Relaxed point defects in IrO2 (P42/mnm)

Each is one defect in a periodic cell, named by the atoms that it adds and removes. Nearby atoms may have rearranged, and its site needn't be the most stable one. Unless it was free, the lattice is the bulk crystal's, which may come from another functional.

One O vacancy (Ir24O47), relaxed in PBEsol:
71
Lattice="0 0 -9.462 8.9425 0 -3.154 -4.4712 -8.9425 0" pbc="T T T"
O 5.31 -5.347 -11.066
O 3.673 -8.034 -11.047
Ir 2.245 -6.705 -11.04
O 3.612 -3.612 -11.037
Ir 6.726 -2.217 -11.046
O 5.343 -0.845 -11.045
Ir -4.335 -8.807 -9.462
O 1.389 -7.57 -9.464
O -1.402 -5.873 -9.462
O 3.089 -5.845 -9.461
Ir -0.01 -4.478 -9.462
Ir 4.479 -4.472 -9.466
O 1.374 -3.095 -9.462
O 5.857 -3.086 -9.47
O 3.095 -1.387 -9.462
O 7.57 -1.375 -9.464
Ir 4.477 -0.012 -9.462
Ir -2.278 -6.748 -7.97
O -0.885 -8.112 -7.912
O 3.617 -8.089 -7.886
Ir 2.236 -6.705 -7.886
O 0.844 -5.336 -7.885
O 5.329 -5.329 -7.885
O -0.858 -3.616 -7.885
O 3.619 -3.621 -7.884
Ir 2.232 -2.235 -7.885
Ir 6.712 -2.234 -7.884
O 5.333 -0.853 -7.881
O 0.903 -0.805 -7.893
Ir -4.464 -8.935 -6.314
Ir -0.006 -8.938 -6.312
O -3.093 -7.563 -6.326
O 1.387 -7.566 -6.309
O -1.395 -5.868 -6.307
O 3.088 -5.846 -6.309
Ir -0.015 -4.485 -6.31
Ir 4.479 -4.474 -6.303
O 1.368 -3.092 -6.308
O 5.857 -3.086 -6.3
O 3.091 -1.385 -6.308
O 7.571 -1.374 -6.306
O -0.863 -8.089 -4.731
O 3.672 -8.033 -4.722
Ir -2.244 -6.715 -4.731
Ir 2.243 -6.705 -4.73
O 0.842 -5.342 -4.732
O 5.312 -5.348 -4.704
O -0.86 -3.624 -4.732
O 3.62 -3.609 -4.735
Ir 2.231 -2.239 -4.732
Ir 6.723 -2.215 -4.726
O 0.848 -0.858 -4.73
O 5.337 -0.836 -4.73
Ir -0.003 -8.936 -3.15
O 1.386 -7.557 -3.152
O -1.394 -5.867 -3.156
O 3.091 -5.839 -3.154
Ir -0.013 -4.484 -3.153
Ir 4.468 -4.458 -3.155
O 1.369 -3.091 -3.155
O 5.862 -3.074 -3.155
O 3.093 -1.385 -3.155
O 7.6 -1.345 -3.155
Ir -4.464 -8.934 -3.148
O -3.093 -7.562 -3.136
O -0.883 -8.111 -1.55
O 0.842 -5.343 -1.576
O -0.859 -3.615 -1.577
Ir 2.23 -2.231 -1.576
O 0.902 -0.802 -1.57
Ir -2.276 -6.748 -1.493
